Relaxed structures from a DFT study of an adlayer of CH3 on Mo/N-terminated β-Mo2N(001)

They can include metastable forms and reference structures, such as a clean host or a free molecule. Learned potentials proposed many of the starting structures, and made any amorphous part.

A slab (C5H15Mo72N36), relaxed in rev-vdW-DF2 with the first 72 atoms held:
128
Lattice="12.0037 0 0 -3.0009 9.0027 0 0 0 27.5" pbc="T T F"
Mo 1.511 1.5 6
Mo 7.512 1.5 6
Mo -1.49 4.501 6
Mo 4.511 4.501 6
Mo 1.51 7.502 6
Mo 7.512 7.502 6
N 0.01 0 6.094
N 6.012 0 6.094
N 3.011 3.001 6.094
N 9.013 3.001 6.094
N 0.01 6.002 6.094
N 6.012 6.002 6.094
Mo 4.511 1.5 6.189
Mo 10.513 1.5 6.189
Mo 1.511 4.501 6.189
Mo 7.512 4.501 6.189
Mo -1.49 7.502 6.189
Mo 4.511 7.502 6.189
Mo 3.011 0 7.997
Mo 9.013 0 7.997
Mo 0.01 3.001 7.997
Mo 6.012 3.001 7.997
Mo 3.011 6.002 7.997
Mo 9.013 6.002 7.997
N 1.511 1.5 8.091
N 7.512 1.5 8.091
N -1.49 4.501 8.091
N 4.511 4.501 8.091
N 1.51 7.502 8.091
N 7.512 7.502 8.091
Mo 0.01 0 8.185
Mo 6.012 0 8.185
Mo 3.011 3.001 8.185
Mo 9.013 3.001 8.185
Mo 0.01 6.002 8.185
Mo 6.012 6.002 8.185
Mo 4.511 1.5 9.993
Mo 10.513 1.5 9.993
Mo 1.511 4.501 9.993
Mo 7.512 4.501 9.993
Mo -1.49 7.502 9.993
Mo 4.511 7.502 9.993
N 3.011 0 10.088
N 9.013 0 10.088
N 0.01 3.001 10.088
N 6.012 3.001 10.088
N 3.011 6.002 10.088
N 9.013 6.002 10.088
Mo 1.511 1.5 10.182
Mo 7.512 1.5 10.182
Mo -1.49 4.501 10.182
Mo 4.511 4.501 10.182
Mo 1.51 7.502 10.182
Mo 7.512 7.502 10.182
Mo 0.01 0 11.99
Mo 6.012 0 11.99
Mo 3.011 3.001 11.99
Mo 9.013 3.001 11.99
Mo 0.01 6.002 11.99
Mo 6.012 6.002 11.99
N 4.511 1.5 12.084
N 10.513 1.5 12.084
N 1.511 4.501 12.084
N 7.512 4.501 12.084
N -1.49 7.502 12.084
N 4.511 7.502 12.084
Mo 3.011 0 12.178
Mo 9.013 0 12.178
Mo 0.01 3.001 12.178
Mo 6.012 3.001 12.178
Mo 3.011 6.002 12.178
Mo 9.013 6.002 12.178
N 3.011 2.995 14.045
N 9.01 2.99 14.046
N 0.007 5.996 14.035
N -2.996 9.002 14.037
Mo 1.515 1.524 14.099
Mo -1.494 4.52 14.095
N 6.017 5.994 14.059
Mo 1.507 7.513 14.148
N 3.011 8.996 14.053
Mo 4.591 1.533 14.242
Mo 7.513 1.531 14.174
Mo 10.594 1.539 14.248
Mo 1.588 4.543 14.24
Mo 4.502 4.497 14.168
Mo 7.586 4.544 14.249
Mo 4.583 7.546 14.238
Mo 7.514 7.549 14.171
Mo -1.445 7.512 14.255
Mo -0.121 2.949 16.018
Mo 2.889 5.955 16.027
Mo 6.11 5.986 16.041
Mo 8.978 5.977 15.972
Mo 5.902 8.931 16.048
Mo -0.132 8.962 16.018
Mo 5.905 2.947 16.071
Mo 3.207 2.969 16.086
Mo 9.156 2.981 16.088
Mo 0.201 5.975 16.07
Mo -2.852 8.907 16.077
Mo 3.192 8.965 16.087
N 1.494 1.624 16.198
N -1.471 4.643 16.2
N 7.549 1.622 16.279
N 4.54 4.632 16.293
N 7.535 7.538 16.334
N 1.527 7.653 16.256
C 4.687 2.45 17.958
C 10.82 2.59 17.977
C 1.757 5.516 17.958
C 4.788 8.459 17.971
C -1.223 8.581 17.974
H 9.703 2.773 18.145
H 0.652 5.716 18.145
H -2.342 8.71 18.146
H 3.615 2.744 18.188
H 3.683 8.644 18.165
H 4.804 1.459 18.413
H 1.922 4.537 18.428
H 4.968 7.473 18.425
H 11.004 1.621 18.461
H 5.259 3.197 18.543
H -0.999 7.628 18.471
H 8.264 0.235 18.596
H 2.188 0.414 18.571
H -0.748 3.398 18.593
H 2.235 6.302 18.573

A slab (C5H15Mo72N36), relaxed in rev-vdW-DF2 with the first 72 atoms held:
128
Lattice="12.0037 0 0 -3.0009 9.0027 0 0 0 27.5" pbc="T T F"
Mo 1.511 1.5 6
Mo 7.512 1.5 6
Mo -1.49 4.501 6
Mo 4.511 4.501 6
Mo 1.51 7.502 6
Mo 7.512 7.502 6
N 0.01 0 6.094
N 6.012 0 6.094
N 3.011 3.001 6.094
N 9.013 3.001 6.094
N 0.01 6.002 6.094
N 6.012 6.002 6.094
Mo 4.511 1.5 6.189
Mo 10.513 1.5 6.189
Mo 1.511 4.501 6.189
Mo 7.512 4.501 6.189
Mo -1.49 7.502 6.189
Mo 4.511 7.502 6.189
Mo 3.011 0 7.997
Mo 9.013 0 7.997
Mo 0.01 3.001 7.997
Mo 6.012 3.001 7.997
Mo 3.011 6.002 7.997
Mo 9.013 6.002 7.997
N 1.511 1.5 8.091
N 7.512 1.5 8.091
N -1.49 4.501 8.091
N 4.511 4.501 8.091
N 1.51 7.502 8.091
N 7.512 7.502 8.091
Mo 0.01 0 8.185
Mo 6.012 0 8.185
Mo 3.011 3.001 8.185
Mo 9.013 3.001 8.185
Mo 0.01 6.002 8.185
Mo 6.012 6.002 8.185
Mo 4.511 1.5 9.993
Mo 10.513 1.5 9.993
Mo 1.511 4.501 9.993
Mo 7.512 4.501 9.993
Mo -1.49 7.502 9.993
Mo 4.511 7.502 9.993
N 3.011 0 10.088
N 9.013 0 10.088
N 0.01 3.001 10.088
N 6.012 3.001 10.088
N 3.011 6.002 10.088
N 9.013 6.002 10.088
Mo 1.511 1.5 10.182
Mo 7.512 1.5 10.182
Mo -1.49 4.501 10.182
Mo 4.511 4.501 10.182
Mo 1.51 7.502 10.182
Mo 7.512 7.502 10.182
Mo 0.01 0 11.99
Mo 6.012 0 11.99
Mo 3.011 3.001 11.99
Mo 9.013 3.001 11.99
Mo 0.01 6.002 11.99
Mo 6.012 6.002 11.99
N 4.511 1.5 12.084
N 10.513 1.5 12.084
N 1.511 4.501 12.084
N 7.512 4.501 12.084
N -1.49 7.502 12.084
N 4.511 7.502 12.084
Mo 3.011 0 12.178
Mo 9.013 0 12.178
Mo 0.01 3.001 12.178
Mo 6.012 3.001 12.178
Mo 3.011 6.002 12.178
Mo 9.013 6.002 12.178
N 9.004 3.005 14.029
N 6.003 5.995 14.047
N -2.992 8.991 14.045
Mo 7.507 1.524 14.125
N 3.019 2.992 14.061
Mo -1.482 4.513 14.129
N 0.018 5.995 14.052
Mo 7.515 7.512 14.059
N 3.014 8.99 14.053
Mo 1.498 1.482 14.166
Mo 10.541 1.496 14.247
Mo 1.58 4.547 14.231
Mo 4.526 4.547 14.202
Mo 7.589 4.534 14.245
Mo -1.411 7.537 14.245
Mo 1.535 7.501 14.179
Mo 4.559 1.569 14.251
Mo 4.579 7.558 14.258
Mo -0.131 2.949 16.017
Mo 5.935 2.872 16.049
Mo 3.011 3.064 16.044
Mo 8.868 5.943 16.009
Mo -0.111 8.931 16.032
Mo 5.982 8.947 15.955
Mo 6.016 0.124 16.094
Mo 9.193 2.945 16.069
Mo 2.926 5.939 16.092
Mo 6.109 5.931 16.091
Mo 0.208 5.951 16.095
Mo -2.797 9.001 16.081
N 7.621 1.538 16.23
N -1.48 4.639 16.235
N 7.52 7.605 16.156
N 1.541 1.634 16.302
N 1.553 7.609 16.284
N 4.539 4.519 16.353
C -1.28 8.462 17.947
C 5.515 1.744 17.966
C 10.767 2.544 17.965
C 1.705 5.402 17.956
C 7.791 5.573 17.963
H 9.654 2.714 18.144
H 6.678 5.769 18.14
H 5.78 0.652 18.163
H 0.644 5.719 18.202
H -2.366 8.721 18.163
H 4.527 1.874 18.43
H 1.813 4.411 18.418
H -1.153 7.468 18.396
H 10.954 1.576 18.45
H 7.971 4.606 18.451
H 2.304 6.138 18.532
H 2.258 0.21 18.557
H 6.275 2.258 18.586
H -0.789 3.352 18.572
H 8.236 6.379 18.576

A slab (C5H15Mo72N36), relaxed in rev-vdW-DF2 with the first 72 atoms held:
128
Lattice="12.0037 0 0 -3.0009 9.0027 0 0 0 27.5" pbc="T T F"
Mo 1.511 1.5 6
Mo 7.512 1.5 6
Mo -1.49 4.501 6
Mo 4.511 4.501 6
Mo 1.51 7.502 6
Mo 7.512 7.502 6
N 0.01 0 6.094
N 6.012 0 6.094
N 3.011 3.001 6.094
N 9.013 3.001 6.094
N 0.01 6.002 6.094
N 6.012 6.002 6.094
Mo 4.511 1.5 6.189
Mo 10.513 1.5 6.189
Mo 1.511 4.501 6.189
Mo 7.512 4.501 6.189
Mo -1.49 7.502 6.189
Mo 4.511 7.502 6.189
Mo 3.011 0 7.997
Mo 9.013 0 7.997
Mo 0.01 3.001 7.997
Mo 6.012 3.001 7.997
Mo 3.011 6.002 7.997
Mo 9.013 6.002 7.997
N 1.511 1.5 8.091
N 7.512 1.5 8.091
N -1.49 4.501 8.091
N 4.511 4.501 8.091
N 1.51 7.502 8.091
N 7.512 7.502 8.091
Mo 0.01 0 8.185
Mo 6.012 0 8.185
Mo 3.011 3.001 8.185
Mo 9.013 3.001 8.185
Mo 0.01 6.002 8.185
Mo 6.012 6.002 8.185
Mo 4.511 1.5 9.993
Mo 10.513 1.5 9.993
Mo 1.511 4.501 9.993
Mo 7.512 4.501 9.993
Mo -1.49 7.502 9.993
Mo 4.511 7.502 9.993
N 3.011 0 10.088
N 9.013 0 10.088
N 0.01 3.001 10.088
N 6.012 3.001 10.088
N 3.011 6.002 10.088
N 9.013 6.002 10.088
Mo 1.511 1.5 10.182
Mo 7.512 1.5 10.182
Mo -1.49 4.501 10.182
Mo 4.511 4.501 10.182
Mo 1.51 7.502 10.182
Mo 7.512 7.502 10.182
Mo 0.01 0 11.99
Mo 6.012 0 11.99
Mo 3.011 3.001 11.99
Mo 9.013 3.001 11.99
Mo 0.01 6.002 11.99
Mo 6.012 6.002 11.99
N 4.511 1.5 12.084
N 10.513 1.5 12.084
N 1.511 4.501 12.084
N 7.512 4.501 12.084
N -1.49 7.502 12.084
N 4.511 7.502 12.084
Mo 3.011 0 12.178
Mo 9.013 0 12.178
Mo 0.01 3.001 12.178
Mo 6.012 3.001 12.178
Mo 3.011 6.002 12.178
Mo 9.013 6.002 12.178
N 3.003 2.999 14.039
N 0.008 6.002 14.035
N 6.014 5.991 14.047
N -2.995 8.99 14.045
N 3.016 8.999 14.05
Mo 1.506 1.513 14.097
N 9.021 2.993 14.062
Mo 1.523 7.527 14.104
Mo 4.579 1.537 14.228
Mo 7.492 1.501 14.175
Mo -1.489 4.55 14.17
Mo 4.506 4.517 14.158
Mo 7.582 4.537 14.237
Mo -1.409 7.539 14.245
Mo 4.581 7.522 14.241
Mo 7.517 7.529 14.167
Mo 10.562 1.518 14.265
Mo 1.557 4.514 14.255
Mo 5.894 2.942 16.019
Mo -0.025 2.975 15.964
Mo 9.11 2.996 16.045
Mo 8.9 5.933 16.045
Mo 2.868 5.957 16.028
Mo -0.114 8.946 16.015
Mo 5.942 8.961 16.035
Mo 3.206 2.974 16.073
Mo 0.147 5.906 16.075
Mo 6.191 5.947 16.081
Mo -2.832 8.986 16.089
Mo 3.221 8.992 16.116
N 1.533 1.643 16.2
N 1.502 7.625 16.202
N 7.564 1.627 16.301
N -1.467 4.54 16.333
N 4.535 4.642 16.272
N 7.551 7.621 16.265
C 4.726 2.434 17.93
C 7.784 5.473 17.971
C 1.745 5.567 17.972
C 4.386 8.447 17.968
C -1.174 8.595 17.978
H 0.627 5.702 18.142
H 5.475 8.737 18.13
H -2.293 8.769 18.143
H 3.654 2.731 18.163
H 6.677 5.67 18.157
H 4.828 1.433 18.37
H 7.956 4.489 18.432
H 4.289 7.442 18.397
H 5.296 3.159 18.545
H 1.961 4.611 18.467
H -0.985 7.629 18.464
H 6.882 0.177 18.632
H 2.254 0.404 18.594
H 8.257 6.254 18.596
H 2.156 6.399 18.573

A slab (C6H18Mo72N36), relaxed in rev-vdW-DF2 with the first 72 atoms held:
132
Lattice="12.0037 0 0 -3.0009 9.0027 0 0 0 27.5" pbc="T T F"
Mo 1.511 1.5 6
Mo 7.512 1.5 6
Mo -1.49 4.501 6
Mo 4.511 4.501 6
Mo 1.51 7.502 6
Mo 7.512 7.502 6
N 0.01 0 6.094
N 6.012 0 6.094
N 3.011 3.001 6.094
N 9.013 3.001 6.094
N 0.01 6.002 6.094
N 6.012 6.002 6.094
Mo 4.511 1.5 6.189
Mo 10.513 1.5 6.189
Mo 1.511 4.501 6.189
Mo 7.512 4.501 6.189
Mo -1.49 7.502 6.189
Mo 4.511 7.502 6.189
Mo 3.011 0 7.997
Mo 9.013 0 7.997
Mo 0.01 3.001 7.997
Mo 6.012 3.001 7.997
Mo 3.011 6.002 7.997
Mo 9.013 6.002 7.997
N 1.511 1.5 8.091
N 7.512 1.5 8.091
N -1.49 4.501 8.091
N 4.511 4.501 8.091
N 1.51 7.502 8.091
N 7.512 7.502 8.091
Mo 0.01 0 8.185
Mo 6.012 0 8.185
Mo 3.011 3.001 8.185
Mo 9.013 3.001 8.185
Mo 0.01 6.002 8.185
Mo 6.012 6.002 8.185
Mo 4.511 1.5 9.993
Mo 10.513 1.5 9.993
Mo 1.511 4.501 9.993
Mo 7.512 4.501 9.993
Mo -1.49 7.502 9.993
Mo 4.511 7.502 9.993
N 3.011 0 10.088
N 9.013 0 10.088
N 0.01 3.001 10.088
N 6.012 3.001 10.088
N 3.011 6.002 10.088
N 9.013 6.002 10.088
Mo 1.511 1.5 10.182
Mo 7.512 1.5 10.182
Mo -1.49 4.501 10.182
Mo 4.511 4.501 10.182
Mo 1.51 7.502 10.182
Mo 7.512 7.502 10.182
Mo 0.01 0 11.99
Mo 6.012 0 11.99
Mo 3.011 3.001 11.99
Mo 9.013 3.001 11.99
Mo 0.01 6.002 11.99
Mo 6.012 6.002 11.99
N 4.511 1.5 12.084
N 10.513 1.5 12.084
N 1.511 4.501 12.084
N 7.512 4.501 12.084
N -1.49 7.502 12.084
N 4.511 7.502 12.084
Mo 3.011 0 12.178
Mo 9.013 0 12.178
Mo 0.01 3.001 12.178
Mo 6.012 3.001 12.178
Mo 3.011 6.002 12.178
Mo 9.013 6.002 12.178
N 3.008 2.994 14.041
N 9.009 2.995 14.041
N 0.007 5.995 14.041
N 6.008 5.995 14.041
N -2.995 8.996 14.041
N 3.008 8.996 14.041
Mo 1.508 1.525 14.139
Mo 7.51 1.525 14.139
Mo -1.493 4.526 14.139
Mo 4.509 4.526 14.14
Mo 1.508 7.527 14.138
Mo 7.51 7.527 14.14
Mo 4.595 1.542 14.242
Mo 10.597 1.543 14.242
Mo 1.594 4.543 14.242
Mo 7.596 4.544 14.242
Mo -1.406 7.544 14.241
Mo 4.596 7.545 14.242
Mo -0.111 2.957 16.028
Mo 5.891 2.956 16.028
Mo 2.89 5.958 16.028
Mo 8.892 5.957 16.028
Mo -0.111 8.958 16.027
Mo 5.891 8.959 16.028
Mo 3.196 2.956 16.073
Mo 9.197 2.956 16.073
Mo 0.195 5.957 16.073
Mo 6.196 5.957 16.073
Mo -2.807 8.958 16.073
Mo 3.196 8.958 16.073
N 1.524 1.643 16.247
N 7.527 1.644 16.248
N -1.476 4.645 16.248
N 4.526 4.645 16.248
N 1.525 7.646 16.247
N 7.527 7.646 16.248
C 4.799 2.539 17.977
C 10.8 2.542 17.977
C 1.797 5.543 17.977
C 7.797 5.538 17.976
C -1.203 8.541 17.977
C 4.797 8.544 17.977
H 3.681 2.666 18.149
H 9.682 2.671 18.149
H 0.678 5.67 18.147
H 6.679 5.666 18.147
H -2.321 8.67 18.148
H 3.678 8.671 18.147
H 5.017 1.575 18.456
H 11.016 1.577 18.455
H 2.015 4.58 18.456
H 8.014 4.574 18.455
H -0.985 7.577 18.456
H 5.014 7.58 18.457
H 2.22 0.359 18.587
H 8.217 0.362 18.588
H -0.782 3.361 18.587
H 5.22 3.36 18.587
H 2.216 6.364 18.587
H 8.218 6.358 18.587

A slab (C6H18Mo72N36), relaxed in rev-vdW-DF2 with the first 72 atoms held:
132
Lattice="12.0037 0 0 -3.0009 9.0027 0 0 0 27.5" pbc="T T F"
Mo 1.511 1.5 6
Mo 7.512 1.5 6
Mo -1.49 4.501 6
Mo 4.511 4.501 6
Mo 1.51 7.502 6
Mo 7.512 7.502 6
N 0.01 0 6.094
N 6.012 0 6.094
N 3.011 3.001 6.094
N 9.013 3.001 6.094
N 0.01 6.002 6.094
N 6.012 6.002 6.094
Mo 4.511 1.5 6.189
Mo 10.513 1.5 6.189
Mo 1.511 4.501 6.189
Mo 7.512 4.501 6.189
Mo -1.49 7.502 6.189
Mo 4.511 7.502 6.189
Mo 3.011 0 7.997
Mo 9.013 0 7.997
Mo 0.01 3.001 7.997
Mo 6.012 3.001 7.997
Mo 3.011 6.002 7.997
Mo 9.013 6.002 7.997
N 1.511 1.5 8.091
N 7.512 1.5 8.091
N -1.49 4.501 8.091
N 4.511 4.501 8.091
N 1.51 7.502 8.091
N 7.512 7.502 8.091
Mo 0.01 0 8.185
Mo 6.012 0 8.185
Mo 3.011 3.001 8.185
Mo 9.013 3.001 8.185
Mo 0.01 6.002 8.185
Mo 6.012 6.002 8.185
Mo 4.511 1.5 9.993
Mo 10.513 1.5 9.993
Mo 1.511 4.501 9.993
Mo 7.512 4.501 9.993
Mo -1.49 7.502 9.993
Mo 4.511 7.502 9.993
N 3.011 0 10.088
N 9.013 0 10.088
N 0.01 3.001 10.088
N 6.012 3.001 10.088
N 3.011 6.002 10.088
N 9.013 6.002 10.088
Mo 1.511 1.5 10.182
Mo 7.512 1.5 10.182
Mo -1.49 4.501 10.182
Mo 4.511 4.501 10.182
Mo 1.51 7.502 10.182
Mo 7.512 7.502 10.182
Mo 0.01 0 11.99
Mo 6.012 0 11.99
Mo 3.011 3.001 11.99
Mo 9.013 3.001 11.99
Mo 0.01 6.002 11.99
Mo 6.012 6.002 11.99
N 4.511 1.5 12.084
N 10.513 1.5 12.084
N 1.511 4.501 12.084
N 7.512 4.501 12.084
N -1.49 7.502 12.084
N 4.511 7.502 12.084
Mo 3.011 0 12.178
Mo 9.013 0 12.178
Mo 0.01 3.001 12.178
Mo 6.012 3.001 12.178
Mo 3.011 6.002 12.178
Mo 9.013 6.002 12.178
N 0.043 0.024 14.038
N 3.044 3.025 14.038
N 8.99 2.968 14.038
N -0.012 5.969 14.038
N 6.045 6.026 14.038
N 2.988 8.97 14.038
Mo 1.511 1.516 14.133
Mo 7.495 1.5 14.128
Mo 4.512 4.518 14.133
Mo 10.496 4.5 14.129
Mo 1.494 7.501 14.129
Mo 7.513 7.519 14.132
Mo 4.497 1.443 14.246
Mo 10.574 1.521 14.246
Mo 7.498 4.444 14.246
Mo 1.572 4.522 14.246
Mo -1.505 7.445 14.246
Mo 4.572 7.523 14.246
Mo 3.068 0.118 16.035
Mo -0.102 2.948 16.036
Mo 6.07 3.119 16.035
Mo 2.899 5.949 16.036
Mo 9.07 6.12 16.035
Mo 5.9 8.95 16.036
Mo 3.049 2.812 16.07
Mo 9.201 2.963 16.071
Mo 6.049 5.812 16.07
Mo 0.199 5.963 16.071
Mo 9.051 8.813 16.07
Mo 3.2 8.964 16.071
N 1.367 1.475 16.237
N 7.54 1.645 16.234
N 4.368 4.475 16.237
N -1.463 4.646 16.234
N 7.369 7.476 16.237
N 1.538 7.647 16.234
C 3.45 1.216 17.979
C 10.796 2.563 17.976
C 6.451 4.215 17.979
C 1.794 5.564 17.977
C 9.452 7.219 17.978
C 4.797 8.567 17.977
H 3.288 2.332 18.148
H 9.681 2.726 18.146
H 6.286 5.331 18.148
H 0.678 5.727 18.147
H -2.718 8.334 18.148
H 3.681 8.725 18.147
H 4.417 1.02 18.463
H 10.993 1.598 18.462
H 7.417 4.021 18.464
H 1.99 4.599 18.462
H -1.585 7.025 18.463
H 4.996 7.601 18.463
H 8.233 0.381 18.582
H 2.635 0.778 18.585
H -0.77 3.379 18.581
H 5.636 3.776 18.585
H 2.232 6.38 18.582
H 8.638 6.778 18.584

A slab (C6H18Mo72N36), relaxed in rev-vdW-DF2 with the first 72 atoms held:
132
Lattice="12.0037 0 0 -3.0009 9.0027 0 0 0 27.5" pbc="T T F"
Mo 1.511 1.5 6
Mo 7.512 1.5 6
Mo -1.49 4.501 6
Mo 4.511 4.501 6
Mo 1.51 7.502 6
Mo 7.512 7.502 6
N 0.01 0 6.094
N 6.012 0 6.094
N 3.011 3.001 6.094
N 9.013 3.001 6.094
N 0.01 6.002 6.094
N 6.012 6.002 6.094
Mo 4.511 1.5 6.189
Mo 10.513 1.5 6.189
Mo 1.511 4.501 6.189
Mo 7.512 4.501 6.189
Mo -1.49 7.502 6.189
Mo 4.511 7.502 6.189
Mo 3.011 0 7.997
Mo 9.013 0 7.997
Mo 0.01 3.001 7.997
Mo 6.012 3.001 7.997
Mo 3.011 6.002 7.997
Mo 9.013 6.002 7.997
N 1.511 1.5 8.091
N 7.512 1.5 8.091
N -1.49 4.501 8.091
N 4.511 4.501 8.091
N 1.51 7.502 8.091
N 7.512 7.502 8.091
Mo 0.01 0 8.185
Mo 6.012 0 8.185
Mo 3.011 3.001 8.185
Mo 9.013 3.001 8.185
Mo 0.01 6.002 8.185
Mo 6.012 6.002 8.185
Mo 4.511 1.5 9.993
Mo 10.513 1.5 9.993
Mo 1.511 4.501 9.993
Mo 7.512 4.501 9.993
Mo -1.49 7.502 9.993
Mo 4.511 7.502 9.993
N 3.011 0 10.088
N 9.013 0 10.088
N 0.01 3.001 10.088
N 6.012 3.001 10.088
N 3.011 6.002 10.088
N 9.013 6.002 10.088
Mo 1.511 1.5 10.182
Mo 7.512 1.5 10.182
Mo -1.49 4.501 10.182
Mo 4.511 4.501 10.182
Mo 1.51 7.502 10.182
Mo 7.512 7.502 10.182
Mo 0.01 0 11.99
Mo 6.012 0 11.99
Mo 3.011 3.001 11.99
Mo 9.013 3.001 11.99
Mo 0.01 6.002 11.99
Mo 6.012 6.002 11.99
N 4.511 1.5 12.084
N 10.513 1.5 12.084
N 1.511 4.501 12.084
N 7.512 4.501 12.084
N -1.49 7.502 12.084
N 4.511 7.502 12.084
Mo 3.011 0 12.178
Mo 9.013 0 12.178
Mo 0.01 3.001 12.178
Mo 6.012 3.001 12.178
Mo 3.011 6.002 12.178
Mo 9.013 6.002 12.178
N 3.012 2.999 14.038
N 9.014 2.989 14.039
N 0.008 5.992 14.041
N 6.017 5.998 14.044
N -2.99 8.994 14.044
N 3.004 9.001 14.043
Mo 1.509 1.528 14.137
Mo -1.494 4.526 14.138
Mo 4.521 4.53 14.145
Mo 1.508 7.523 14.137
Mo 4.597 1.546 14.242
Mo 7.51 1.526 14.152
Mo 10.597 1.532 14.242
Mo 1.598 4.544 14.239
Mo 7.588 4.529 14.238
Mo 4.588 7.54 14.228
Mo 7.498 7.529 14.155
Mo -1.431 7.519 14.255
Mo -0.111 2.954 16.025
Mo 5.888 2.95 16.041
Mo 2.896 5.952 16.026
Mo 8.928 5.96 15.994
Mo 5.893 8.944 16.025
Mo -0.108 8.959 16.021
Mo 9.194 2.941 16.071
Mo 3.191 2.953 16.071
Mo 0.203 5.96 16.074
Mo 6.206 5.973 16.11
Mo -2.799 8.962 16.078
Mo 3.198 8.956 16.075
N 1.527 1.643 16.246
N -1.469 4.636 16.24
N 1.529 7.643 16.245
N 7.533 1.631 16.265
N 4.531 4.64 16.253
N 7.555 7.637 16.26
C 4.741 8.451 17.946
C 4.758 2.525 17.975
C 10.799 2.546 17.976
C 1.802 5.547 17.978
C 7.399 5.489 17.966
C -1.168 8.573 17.989
H 3.642 2.671 18.144
H 9.682 2.697 18.145
H 0.683 5.671 18.146
H 8.502 5.747 18.086
H -2.291 8.671 18.15
H 3.657 8.709 18.166
H 7.298 4.491 18.413
H 4.874 7.457 18.395
H 4.959 1.556 18.453
H 11.004 1.581 18.46
H 2.021 4.584 18.46
H -0.933 7.617 18.476
H 8.279 0.199 18.558
H 2.228 0.404 18.599
H 5.187 3.339 18.588
H -0.775 3.363 18.586
H 6.938 6.242 18.636
H 2.218 6.37 18.588

A slab (C6H18Mo72N36), relaxed in rev-vdW-DF2 with the first 72 atoms held:
132
Lattice="12.0037 0 0 -3.0009 9.0027 0 0 0 27.5" pbc="T T F"
Mo 1.511 1.5 6
Mo 7.512 1.5 6
Mo -1.49 4.501 6
Mo 4.511 4.501 6
Mo 1.51 7.502 6
Mo 7.512 7.502 6
N 0.01 0 6.094
N 6.012 0 6.094
N 3.011 3.001 6.094
N 9.013 3.001 6.094
N 0.01 6.002 6.094
N 6.012 6.002 6.094
Mo 4.511 1.5 6.189
Mo 10.513 1.5 6.189
Mo 1.511 4.501 6.189
Mo 7.512 4.501 6.189
Mo -1.49 7.502 6.189
Mo 4.511 7.502 6.189
Mo 3.011 0 7.997
Mo 9.013 0 7.997
Mo 0.01 3.001 7.997
Mo 6.012 3.001 7.997
Mo 3.011 6.002 7.997
Mo 9.013 6.002 7.997
N 1.511 1.5 8.091
N 7.512 1.5 8.091
N -1.49 4.501 8.091
N 4.511 4.501 8.091
N 1.51 7.502 8.091
N 7.512 7.502 8.091
Mo 0.01 0 8.185
Mo 6.012 0 8.185
Mo 3.011 3.001 8.185
Mo 9.013 3.001 8.185
Mo 0.01 6.002 8.185
Mo 6.012 6.002 8.185
Mo 4.511 1.5 9.993
Mo 10.513 1.5 9.993
Mo 1.511 4.501 9.993
Mo 7.512 4.501 9.993
Mo -1.49 7.502 9.993
Mo 4.511 7.502 9.993
N 3.011 0 10.088
N 9.013 0 10.088
N 0.01 3.001 10.088
N 6.012 3.001 10.088
N 3.011 6.002 10.088
N 9.013 6.002 10.088
Mo 1.511 1.5 10.182
Mo 7.512 1.5 10.182
Mo -1.49 4.501 10.182
Mo 4.511 4.501 10.182
Mo 1.51 7.502 10.182
Mo 7.512 7.502 10.182
Mo 0.01 0 11.99
Mo 6.012 0 11.99
Mo 3.011 3.001 11.99
Mo 9.013 3.001 11.99
Mo 0.01 6.002 11.99
Mo 6.012 6.002 11.99
N 4.511 1.5 12.084
N 10.513 1.5 12.084
N 1.511 4.501 12.084
N 7.512 4.501 12.084
N -1.49 7.502 12.084
N 4.511 7.502 12.084
Mo 3.011 0 12.178
Mo 9.013 0 12.178
Mo 0.01 3.001 12.178
Mo 6.012 3.001 12.178
Mo 3.011 6.002 12.178
Mo 9.013 6.002 12.178
N 2.999 3.009 14.028
N -0.005 6 14.043
N 6.026 5.994 14.05
Mo 1.522 7.505 14.046
N -2.984 8.987 14.046
Mo 1.495 1.531 14.104
N 9.02 2.991 14.06
Mo 4.521 4.521 14.135
N 3.004 8.997 14.052
Mo 4.542 1.512 14.236
Mo 7.49 1.488 14.172
Mo -1.482 4.55 14.196
Mo 1.588 4.536 14.244
Mo 7.58 4.535 14.239
Mo 4.572 7.522 14.223
Mo 7.522 7.511 14.179
Mo 10.538 1.531 14.251
Mo -1.462 7.518 14.292
Mo -0.055 2.889 16.035
Mo 5.887 2.949 16.017
Mo 9.047 3.026 16.038
Mo 2.882 5.945 16.012
Mo 5.917 8.936 16.001
Mo -0.003 8.955 15.999
Mo 6.218 0.002 16.1
Mo -0.013 0.155 16.082
Mo 3.199 2.952 16.066
Mo 0.135 5.89 16.081
Mo 8.94 5.945 16.051
Mo 6.205 5.97 16.113
N 1.532 7.58 16.127
N 1.603 1.56 16.191
N 4.536 4.638 16.243
N 7.562 1.621 16.315
N 7.569 7.613 16.28
N -1.469 4.523 16.353
C 4.431 8.381 17.909
C -0.459 1.76 17.966
C 4.783 2.543 17.95
C 7.379 5.466 17.977
C 1.764 5.561 17.959
H 3.672 2.718 18.131
H 0.647 5.697 18.142
H 5.481 8.749 18.137
H 11.767 0.662 18.167
H 8.456 5.788 18.154
C -0.099 8.8 18.203
H 4.365 7.369 18.326
H 4.96 1.578 18.442
H 10.566 1.927 18.437
H 7.295 4.469 18.428
H 1.99 4.603 18.447
H 6.83 0.071 18.539
H 5.236 3.356 18.545
H -0.749 7.968 18.52
H 2.502 0.722 18.646
H 0.326 2.251 18.574
H 6.838 6.201 18.612
H 2.173 6.39 18.565
H 0.905 8.613 18.622
